Relaxed point defects in InSeS (P21/c)

Each is one defect in a periodic cell, named by the atoms that it adds and removes. Nearby atoms may have rearranged, and its site needn't be the most stable one. Unless it was free, the lattice is the bulk crystal's, which may come from another functional.

One interstitial N atom (In16NS16Se16, charge -3), loosely relaxed in r2SCAN+rVV10:
49
Lattice="0.2276 -8.5761 -6.6866 -0.2276 -8.5761 6.6866 -10.5756 0 -6.7206" pbc="T T T"
In -10.405 -7.678 -11.634
S -8.896 -7.723 -9.575
In -5.003 -9.631 -8.51
In -10.403 -13.526 -8.421
In -10.389 -9.449 -8.353
In -10.267 -5.947 -8.349
S -6.24 -11.531 -7.219
Se -6.835 -7.893 -7.059
Se -1.651 -7.851 -7.077
Se -8.449 -9.432 -6.275
Se -3.276 -9.38 -6.291
S -9.483 -14.189 -6.18
S -9.373 -5.479 -6.065
S -4.145 -5.516 -6.01
In -10.218 -7.769 -5.222
In -5.059 -7.755 -5.082
In -5.492 -12.116 -4.916
In -5.42 -3.391 -4.899
S -6.599 -1.242 -3.978
S -6.166 -9.886 -3.908
S -0.824 -9.932 -3.92
Se -1.787 -13.645 -3.686
Se -7.133 -13.721 -3.554
Se -1.415 -5.76 -3.64
Se -7.187 -5.045 -3.562
Se -3.438 -12.055 -3.067
Se -8.891 -3.439 -3.111
Se -3.631 -3.079 -2.963
S -4.373 -15.894 -2.759
Se -8.927 -12.394 -2.772
S -10.016 -7.225 -2.793
S -4.567 -7.112 -2.733
In -5.181 -4.825 -1.7
In -5.148 -13.635 -1.639
In -5.535 -9.29 -1.603
S -0.952 -3.121 -0.761
S -6.316 -11.557 -0.575
S -0.91 -11.535 -0.527
N -0.663 -7.794 -0.466
Se -7.43 -7.815 -0.401
Se -2.397 -7.301 -0.086
Se -9.104 -9.393 0.179
Se -3.663 -9.31 0.314
S -4.765 -5.657 0.654
In -0.235 -3.513 1.562
In -5.598 -7.891 1.687
In -0.203 -12.41 1.87
S -0.822 -10.007 2.561
In -0.409 -9.47 4.956

One interstitial N atom (In16NS16Se16, charge -1), loosely relaxed in r2SCAN+rVV10:
49
Lattice="0.2276 -8.5761 -6.6866 -0.2276 -8.5761 6.6866 -10.5756 0 -6.7206" pbc="T T T"
In -10.358 -7.967 -12.131
N -10.394 -6.706 -10.459
S -9.501 -7.227 -9.134
In -10.347 -13.511 -8.459
In -5.085 -9.663 -8.453
In -10.188 -4.798 -8.198
S -6.287 -11.602 -7.164
Se -1.733 -7.829 -7.217
Se -6.952 -7.905 -7.078
S -9.484 -14.225 -6.288
Se -8.637 -9.375 -6.269
Se -3.311 -9.368 -6.329
S -9.527 -5.523 -5.959
S -4.137 -5.523 -5.954
In -10.489 -7.821 -5.146
In -5.099 -7.761 -5.099
In -5.401 -12.282 -4.942
In -5.37 -3.394 -4.865
S -6.021 -9.964 -3.964
S -6.519 -1.194 -3.988
S -0.749 -9.883 -3.934
Se -1.762 -13.718 -3.616
Se -7.163 -5.04 -3.599
Se -7.104 -13.785 -3.45
Se -1.311 -5.545 -3.432
Se -8.723 -12.07 -3.132
Se -3.38 -12.069 -3.085
Se -8.791 -3.405 -3.046
Se -3.596 -3.153 -2.915
S -9.89 -7.228 -2.827
S -4.464 -7.133 -2.752
S -4.482 -15.84 -2.696
In -5.442 -9.258 -1.661
In -5.185 -4.869 -1.687
In -5.074 -13.56 -1.575
In -0.057 -9.389 -1.552
S -0.987 -11.56 -0.582
S -6.232 -11.489 -0.555
S -0.958 -2.899 -0.524
Se -7.314 -7.791 -0.409
Se -1.883 -7.771 -0.304
Se -8.938 -9.471 0.064
Se -3.552 -9.366 0.323
S -4.494 -5.693 0.602
In -0.168 -12.393 1.687
In -5.43 -7.86 1.662
In -0.2 -3.531 1.794
S -0.902 -10.077 2.607
In -0.338 -9.373 4.882

One interstitial N atom (In16NS16Se16, charge +1), loosely relaxed in r2SCAN+rVV10:
49
Lattice="0.2276 -8.5761 -6.6866 -0.2276 -8.5761 6.6866 -10.5756 0 -6.7206" pbc="T T T"
In -9.939 -8.371 -11.424
S -9.363 -7.296 -9.328
In -10.501 -13.462 -8.581
In -10.463 -5 -8.514
In -5.261 -9.211 -8.291
S -6.042 -11.431 -7.299
Se -7.023 -7.712 -6.883
Se -8.611 -9.383 -6.281
Se -3.132 -9.177 -6.324
S -10.168 -14.456 -6.211
S -9.675 -5.643 -6.232
S -4.245 -5.553 -6.129
N -0.66 -6.931 -5.695
In -10.455 -7.84 -5.064
In -5.405 -12.153 -5.011
In -5.046 -7.777 -5.014
In -5.388 -3.543 -4.99
S -6.086 -9.899 -3.944
S -6.195 -1.313 -3.93
S -0.772 -10.102 -3.764
Se -7.211 -13.684 -3.704
Se -1.86 -13.709 -3.723
Se -1.881 -5.158 -3.676
Se -7.181 -5.09 -3.646
Se -8.874 -12.062 -3.211
Se -8.835 -3.432 -3.193
Se -3.427 -12.018 -3.147
Se -3.402 -3.413 -3.06
S -9.793 -7.137 -2.785
S -4.396 -15.758 -2.708
S -4.381 -7.148 -2.714
In -5.245 -13.483 -1.73
In -5.214 -4.925 -1.738
In -5.479 -9.199 -1.631
In -0.015 -9.257 -1.473
S -0.949 -11.479 -0.588
S -6.335 -11.444 -0.61
S -0.918 -2.872 -0.622
Se -1.901 -16.091 -0.518
Se -7.291 -7.683 -0.236
Se -1.866 -7.7 -0.23
Se -8.867 -9.449 0.14
Se -3.496 -9.375 0.262
S -4.577 -5.647 0.567
In -0.228 -3.664 1.615
In -0.35 -12.162 1.703
In -5.279 -7.894 1.657
S -1.015 -9.897 2.736
In -0.283 -9.231 5.016

One interstitial N atom (In16NS16Se16, charge +3), loosely relaxed in r2SCAN+rVV10:
49
Lattice="0.2276 -8.5761 -6.6866 -0.2276 -8.5761 6.6866 -10.5756 0 -6.7206" pbc="T T T"
In -10.119 -7.891 -11.801
S -9.45 -7.232 -9.48
In -10.452 -13.553 -8.496
In -10.155 -4.943 -8.422
In -5.174 -9.257 -8.19
S -6.045 -11.532 -7.326
Se -1.561 -7.753 -6.952
Se -6.986 -7.705 -6.918
Se -8.63 -9.358 -6.403
S -9.473 -14.261 -6.299
Se -3.215 -9.313 -6.279
S -9.649 -5.628 -6.127
S -3.785 -5.419 -6.013
In -10.452 -12.224 -5.155
In -10.523 -7.897 -5.132
In -5.338 -12.167 -5.018
N -4.055 -4.17 -5.011
In -6.07 -3.171 -5.011
In -5.114 -7.925 -4.943
S -0.695 -9.927 -3.992
S -6.134 -9.947 -3.879
S -6.3 -1.068 -3.821
Se -7.096 -13.693 -3.67
Se -1.85 -13.696 -3.661
Se -1.411 -5.386 -3.704
Se -7.329 -5.093 -3.739
Se -2.976 -3.696 -3.649
Se -8.688 -12.012 -3.167
Se -3.362 -11.943 -3.152
Se -8.947 -3.413 -3.213
S -9.873 -7.238 -2.843
S -4.403 -7.02 -2.754
S -4.336 -15.71 -2.534
In -5.123 -13.412 -1.718
In -0.028 -9.275 -1.674
In -5.372 -9.239 -1.617
In -5.826 -5.305 -1.525
S -6.47 -11.543 -0.704
S -0.983 -2.983 -0.739
S -0.874 -11.496 -0.591
Se -7.163 -7.76 -0.27
Se -1.872 -7.758 -0.313
Se -8.873 -9.393 0.128
Se -3.481 -9.394 0.312
S -4.489 -5.672 0.562
In -0.348 -3.629 1.596
In -5.168 -7.779 1.763
S -1.007 -10.095 2.68
In -0.327 -9.315 4.977

One interstitial N atom (In16NS16Se16, charge -2, atomic moments summing to 0.7 μB), loosely relaxed in r2SCAN+rVV10:
49
Lattice="0.2276 -8.5761 -6.6866 -0.2276 -8.5761 6.6866 -10.5756 0 -6.7206" pbc="T T T"
Se -8.813 -11.675 -9.501
S -9.689 -7.15 -9.062
In -10.375 -13.481 -8.413
In -10.472 -9.825 -8.363
In -5.134 -9.739 -8.394
In -10.174 -4.68 -8.094
S -6.316 -11.763 -7.325
Se -1.8 -7.833 -7.292
Se -6.967 -7.927 -7.25
Se -8.66 -9.276 -6.268
Se -3.454 -9.241 -6.302
S -9.515 -14.254 -6.183
S -3.871 -5.473 -6.089
S -9.462 -5.357 -5.863
In 0.094 -7.897 -5.403
In -10.473 -7.659 -5.168
In -5.477 -12.262 -5.062
In -5.233 -7.425 -4.973
In -5.265 -3.586 -4.896
S -6.031 -9.916 -4.052
S -6.338 -1.355 -4.027
S -1.023 -9.69 -3.939
Se -6.828 -5.488 -3.837
Se -1.768 -13.648 -3.68
N -0.129 -6.75 -3.578
Se -7.126 -13.762 -3.467
Se -1.414 -5.32 -3.325
Se -3.433 -12.022 -3.225
Se -8.722 -12.032 -3.119
Se -3.513 -3.289 -2.868
S -9.942 -7.156 -2.79
S -4.588 -15.831 -2.7
S -4.011 -7.411 -2.716
In -5.103 -5.167 -1.833
In -5.337 -9.324 -1.706
In -5.021 -13.512 -1.641
S -6.205 -11.503 -0.585
S -1.228 -11.723 -0.473
Se -1.736 -7.913 -0.358
Se -7.259 -7.821 -0.403
S -0.972 -2.823 -0.439
Se -8.959 -9.43 0.105
Se -3.46 -9.379 0.402
S -4.517 -5.719 0.561
In -5.363 -7.901 1.64
In -0.179 -12.351 1.718
In -0.204 -3.317 1.931
S -0.791 -10.029 2.617
In -0.347 -9.347 4.913

One interstitial N atom (In16NS16Se16, atomic moments summing to 0.7 μB), loosely relaxed in r2SCAN+rVV10:
49
Lattice="0.2276 -8.5761 -6.6866 -0.2276 -8.5761 6.6866 -10.5756 0 -6.7206" pbc="T T T"
S -9.67 -7.088 -9.187
In -10.309 -13.59 -8.411
In -5.095 -9.64 -8.437
In -10.201 -4.706 -8.172
S -6.224 -11.614 -7.174
Se -6.998 -7.89 -7.204
Se -1.74 -7.818 -7.24
Se -8.68 -9.36 -6.395
Se -3.306 -9.366 -6.348
S -9.473 -14.265 -6.17
S -4.161 -5.574 -5.993
S -9.47 -5.524 -5.976
In 0.183 -7.931 -5.414
In -10.481 -7.784 -5.148
In -5.136 -7.789 -5.14
In -5.348 -12.272 -4.945
In -5.328 -3.461 -4.885
S -6.101 -9.951 -4.019
S -6.434 -1.276 -3.996
S -0.668 -9.888 -3.896
Se -1.731 -13.716 -3.611
N -0.233 -6.782 -3.633
Se -7.126 -5.081 -3.562
Se -7.104 -13.756 -3.452
Se -1.457 -5.308 -3.404
Se -3.347 -12.062 -3.077
Se -8.69 -12.009 -3.092
Se -8.747 -3.454 -2.964
Se -3.542 -3.18 -2.935
S -9.846 -7.244 -2.812
S -4.42 -7.166 -2.8
S -4.507 -15.844 -2.706
In -5.474 -9.232 -1.721
In -5.127 -4.907 -1.69
In -5.073 -13.542 -1.599
In -0.124 -9.507 -1.509
S -6.179 -11.461 -0.567
S -1.009 -11.677 -0.538
S -0.949 -2.857 -0.453
Se -7.3 -7.775 -0.389
Se -1.863 -7.782 -0.334
Se -8.934 -9.448 0.086
Se -3.538 -9.394 0.244
S -4.462 -5.711 0.597
In -5.392 -7.894 1.637
In -0.092 -12.321 1.722
In -0.123 -3.555 1.842
S -0.898 -10.038 2.605
In -0.328 -9.366 4.896

One interstitial N atom (In16NS16Se16, charge +2, atomic moments summing to 0.7 μB), loosely relaxed in r2SCAN+rVV10:
49
Lattice="0.2276 -8.5761 -6.6866 -0.2276 -8.5761 6.6866 -10.5756 0 -6.7206" pbc="T T T"
In -10.138 -7.877 -11.755
S -9.481 -7.21 -9.436
In -10.442 -13.576 -8.449
In -10.157 -4.917 -8.384
In -5.187 -9.196 -8.266
S -5.976 -11.473 -7.37
Se -6.974 -7.677 -6.919
Se -1.541 -7.741 -6.947
Se -8.598 -9.357 -6.397
Se -3.203 -9.339 -6.38
S -9.551 -14.265 -6.224
S -9.626 -5.625 -6.091
S -3.836 -5.448 -6.026
In -10.49 -7.921 -5.087
N -4.179 -4.194 -5.054
In -6.157 -3.172 -5.075
In -5.334 -12.171 -5.046
In -5.055 -7.96 -4.995
S -0.685 -9.925 -3.952
S -6.124 -9.971 -3.927
S -6.325 -1.059 -3.882
Se -7.111 -13.701 -3.711
Se -7.26 -5.093 -3.673
Se -1.81 -13.688 -3.642
Se -1.52 -5.391 -3.582
Se -3.244 -3.809 -3.494
Se -8.726 -12.025 -3.221
Se -3.356 -11.956 -3.147
Se -8.896 -3.444 -3.108
S -9.814 -7.211 -2.813
S -4.362 -7.169 -2.762
S -4.337 -15.703 -2.651
In -5.125 -13.441 -1.754
In -5.322 -5.041 -1.743
In -5.42 -9.286 -1.628
In -0.018 -9.286 -1.626
S -6.516 -11.577 -0.767
S -0.951 -2.966 -0.676
S -0.896 -11.511 -0.574
Se -7.226 -7.764 -0.361
Se -1.867 -7.782 -0.28
Se -8.868 -9.398 0.189
Se -3.511 -9.398 0.332
S -4.412 -5.606 0.521
In -5.252 -7.739 1.635
In -0.085 -12.273 1.651
In -0.285 -3.618 1.654
S -0.95 -10.04 2.723
In -0.273 -9.302 5.004

One interstitial Ni atom (In16NiS16Se16, charge +2), loosely relaxed in r2SCAN+rVV10:
49
Lattice="0.2276 -8.5761 -6.6866 -0.2276 -8.5761 6.6866 -10.5756 0 -6.7206" pbc="T T T"
In -9.854 -8.067 -11.523
S -9.356 -7.24 -9.263
In -10.372 -13.582 -8.476
In -5.395 -9.301 -8.356
In -10.112 -4.973 -8.341
S -6.163 -11.569 -7.313
Se -7.034 -7.753 -6.872
Se -3.356 -9.448 -6.571
Se -8.664 -9.377 -6.284
S -4.092 -5.675 -6.083
S -10.564 -14.49 -5.989
S -9.547 -5.624 -6.03
Ni -1.929 -6.052 -5.844
In -5.35 -12.243 -5.06
In -5.063 -7.985 -5.036
In -10.466 -7.815 -5.01
In -5.369 -3.538 -4.952
S -0.747 -9.866 -3.961
S -6.239 -1.306 -4.003
S -6.081 -10.035 -3.912
Se -1.766 -4.973 -3.801
Se -7.146 -13.715 -3.661
Se -7.152 -5.125 -3.673
Se -1.744 -13.685 -3.649
Se -8.738 -12.007 -3.151
Se -3.337 -11.983 -3.171
Se -8.759 -3.477 -3.081
Se -3.438 -3.435 -3.083
S -4.594 -15.72 -2.776
S -4.329 -7.226 -2.788
S -9.729 -7.196 -2.675
In -5.075 -13.466 -1.742
In -5.203 -5.003 -1.743
In -5.357 -9.293 -1.649
In -0.045 -9.271 -1.56
Se -2.151 -16.327 -0.724
S -6.275 -11.565 -0.582
S -0.775 -11.529 -0.567
S -0.874 -2.997 -0.643
Se -7.248 -7.751 -0.355
Se -1.836 -7.739 -0.271
Se -8.801 -9.464 0.213
Se -3.46 -9.387 0.3
S -4.4 -5.656 0.523
In -5.317 -7.836 1.583
In -0.167 -3.586 1.703
In -0.157 -11.896 1.799
S -1.089 -9.799 2.818
In -0.262 -9.266 5.128

One interstitial Ni atom (In16NiS16Se16, charge +4), relaxed in r2SCAN+rVV10:
49
Lattice="0.2276 -8.5761 -6.6866 -0.2276 -8.5761 6.6866 -10.5756 0 -6.7206" pbc="T T T"
In -9.941 -8.04 -11.545
S -9.39 -7.209 -9.311
In -10.363 -13.629 -8.544
In -10.116 -4.987 -8.335
In -5.449 -9.486 -8.154
S -6.207 -11.7 -7.27
Se -7.028 -7.758 -6.898
Se -3.263 -9.224 -6.551
Se -8.643 -9.399 -6.326
Ni -2.264 -5.905 -6.065
S -4.37 -5.532 -6.054
S -9.525 -5.598 -6.036
In -10.42 -7.832 -5.063
In -5.302 -12.195 -5.017
In -5.112 -7.928 -4.986
In -5.457 -3.35 -4.907
S -0.759 -9.883 -3.961
S -6.095 -10.002 -3.906
Se -1.907 -5.02 -3.924
S -6.205 -1.068 -3.868
Se -7.096 -13.712 -3.696
Se -1.765 -13.674 -3.678
Se -7.137 -5.047 -3.706
Se -8.788 -12.085 -3.28
Se -3.325 -11.959 -3.14
Se -8.773 -3.463 -3.061
Se -3.466 -3.431 -3.095
S -4.268 -7.218 -2.764
S -9.679 -7.257 -2.725
S -4.395 -15.676 -2.465
In -10.425 -9.509 -1.781
In -5.201 -13.269 -1.698
In -5.187 -5.066 -1.74
In -0.008 -9.279 -1.586
In -5.379 -9.228 -1.644
Se -2.589 -15.963 -1.159
S -0.768 -11.568 -0.664
S -0.837 -2.955 -0.683
S -6.381 -11.389 -0.556
Se -1.8 -7.759 -0.275
Se -7.187 -7.656 -0.275
Se -3.389 -9.45 0.261
Se -8.727 -9.378 0.293
S -0.297 -14.647 0.544
S -4.377 -5.676 0.618
In -5.121 -7.884 1.559
In -0.266 -12.017 1.685
In -0.139 -3.553 1.684
S -0.995 -9.875 2.79

One interstitial Ni atom (In16NiS16Se16, atomic moments summing to 1.8 μB), loosely relaxed in r2SCAN+rVV10:
49
Lattice="0.2276 -8.5761 -6.6866 -0.2276 -8.5761 6.6866 -10.5756 0 -6.7206" pbc="T T T"
In -10.196 -7.87 -11.706
S -9.592 -7.285 -9.391
In -10.363 -4.994 -8.497
In -5.247 -9.088 -8.272
S -5.982 -11.399 -7.306
Se -6.616 -7.137 -7.029
Se -1.584 -7.682 -6.885
Se -8.833 -9.654 -6.531
Se -3.241 -9.274 -6.303
S -9.558 -14.191 -6.206
S -9.809 -5.747 -6.16
S -3.821 -5.068 -5.994
In -10.012 -11.78 -5.424
In -10.516 -8.069 -5.188
In -5.011 -7.693 -5.054
In -5.339 -12.133 -4.998
In -5.576 -3.497 -5.021
S -6.217 -9.852 -4.11
S -0.77 -9.991 -3.935
S -6.271 -1.336 -3.891
Se -7.106 -13.7 -3.714
Se -1.857 -13.707 -3.721
Se -7.249 -5.144 -3.618
Se -1.784 -5.063 -3.582
Se -8.728 -12.092 -3.089
Se -8.92 -3.55 -3.053
Se -3.483 -12.124 -3.042
S -9.89 -7.362 -2.868
Se -3.405 -3.447 -2.906
S -4.156 -15.888 -2.845
S -4.452 -7.209 -2.717
In -5.675 -9.343 -1.757
In 0.019 -13.726 -1.726
In -5.303 -4.98 -1.715
In -5.267 -13.786 -1.574
In -0.185 -9.441 -1.609
S -6.473 -11.57 -0.691
S -0.883 -2.934 -0.598
S -1.236 -11.752 -0.536
Se -1.989 -7.911 -0.293
Se -7.309 -7.787 -0.302
Se -3.654 -9.559 0.19
Se -8.965 -9.405 0.237
S -4.572 -5.689 0.551
Ni -2.578 -11.88 1.414
In -5.333 -7.938 1.625
In -0.229 -3.652 1.694
S -1.069 -10.163 2.651
In -0.415 -9.322 5.018

One interstitial Ni atom (In16NiS16Se16, charge +1, atomic moments summing to 0.9 μB), loosely relaxed in r2SCAN+rVV10:
49
Lattice="0.2276 -8.5761 -6.6866 -0.2276 -8.5761 6.6866 -10.5756 0 -6.7206" pbc="T T T"
In -10.225 -7.92 -11.776
S -9.401 -7.302 -9.495
In -10.38 -13.548 -8.47
In -10.271 -5.062 -8.449
In -5.224 -9.262 -8.29
S -6.113 -11.499 -7.362
Se -7.061 -7.779 -6.951
Se -1.663 -7.757 -6.951
Se -8.697 -9.432 -6.416
Se -3.281 -9.414 -6.408
S -9.648 -14.281 -6.206
S -4.184 -5.711 -6.167
S -9.594 -5.646 -6.136
In -10.524 -7.869 -5.15
In -5.316 -3.791 -5.069
In -5.368 -12.125 -5.047
In -5.083 -7.898 -5.034
S -6.212 -9.957 -3.988
S -0.768 -9.966 -3.97
S -5.436 -1.474 -4.022
Se -7.178 -13.643 -3.724
Se -7.191 -5.16 -3.662
Se -1.786 -13.678 -3.629
Se -1.652 -5.308 -3.592
Se -8.824 -12.03 -3.16
Se -8.769 -3.453 -3.167
Se -3.394 -12 -3.105
Se -3.289 -3.687 -2.993
S -4.499 -15.736 -2.781
S -9.855 -7.289 -2.828
S -4.441 -7.265 -2.703
In -5.208 -13.51 -1.767
In -5.562 -9.37 -1.659
In -0.029 -9.302 -1.675
In -5.311 -5.037 -1.717
S -6.392 -11.577 -0.618
S -0.9 -11.514 -0.595
S -0.85 -2.967 -0.649
Se -1.812 -7.713 -0.386
Se -7.305 -7.794 -0.327
Se -8.924 -9.447 0.227
Se -3.512 -9.277 0.303
S -4.387 -5.54 0.535
In -5.348 -7.648 1.544
In -0.201 -12.275 1.67
In -0.19 -3.613 1.662
Ni -3.401 -10.285 2.431
S -1.195 -9.991 2.684
In -0.412 -9.284 5.024

One interstitial Ni atom (In16NiS16Se16, charge +3, atomic moments summing to 0.7 μB), loosely relaxed in r2SCAN+rVV10:
49
Lattice="0.2276 -8.5761 -6.6866 -0.2276 -8.5761 6.6866 -10.5756 0 -6.7206" pbc="T T T"
In -9.81 -8.067 -11.504
S -9.351 -7.232 -9.251
In -10.369 -13.571 -8.498
In -5.413 -9.352 -8.301
In -10.109 -4.969 -8.329
Se -2.029 -7.719 -7.437
S -6.148 -11.599 -7.312
Se -7.03 -7.75 -6.873
Se -3.344 -9.422 -6.48
Se -8.658 -9.376 -6.292
S -4.17 -5.637 -6.077
S -9.536 -5.595 -6.024
Ni -2.017 -6.014 -5.905
In -5.32 -12.212 -5.052
In -5.101 -7.961 -4.994
In -10.456 -7.802 -5.034
In -5.409 -3.479 -4.947
S -0.741 -9.848 -3.963
S -6.269 -1.226 -3.975
S -6.105 -10.032 -3.911
Se -1.805 -4.98 -3.828
Se -7.128 -13.734 -3.729
Se -1.741 -13.68 -3.669
Se -7.158 -5.101 -3.69
Se -8.72 -12.056 -3.172
Se -3.336 -11.995 -3.148
Se -8.754 -3.459 -3.073
Se -3.461 -3.449 -3.08
S -4.302 -7.241 -2.767
S -4.415 -15.799 -2.671
S -9.726 -7.192 -2.689
In -5.11 -13.475 -1.754
In -5.212 -5.054 -1.745
In -5.369 -9.302 -1.64
In -0.037 -9.278 -1.56
S -0.868 -2.964 -0.652
S -6.309 -11.551 -0.59
S -0.775 -11.544 -0.574
Se -7.217 -7.741 -0.33
Se -1.831 -7.745 -0.278
Se -8.794 -9.446 0.201
Se -3.43 -9.416 0.29
S -4.413 -5.671 0.556
S -0.068 -14.543 0.69
In -5.222 -7.866 1.602
In -0.16 -3.55 1.703
In -0.164 -11.937 1.78
S -1.06 -9.818 2.789
In -0.205 -9.285 5.063
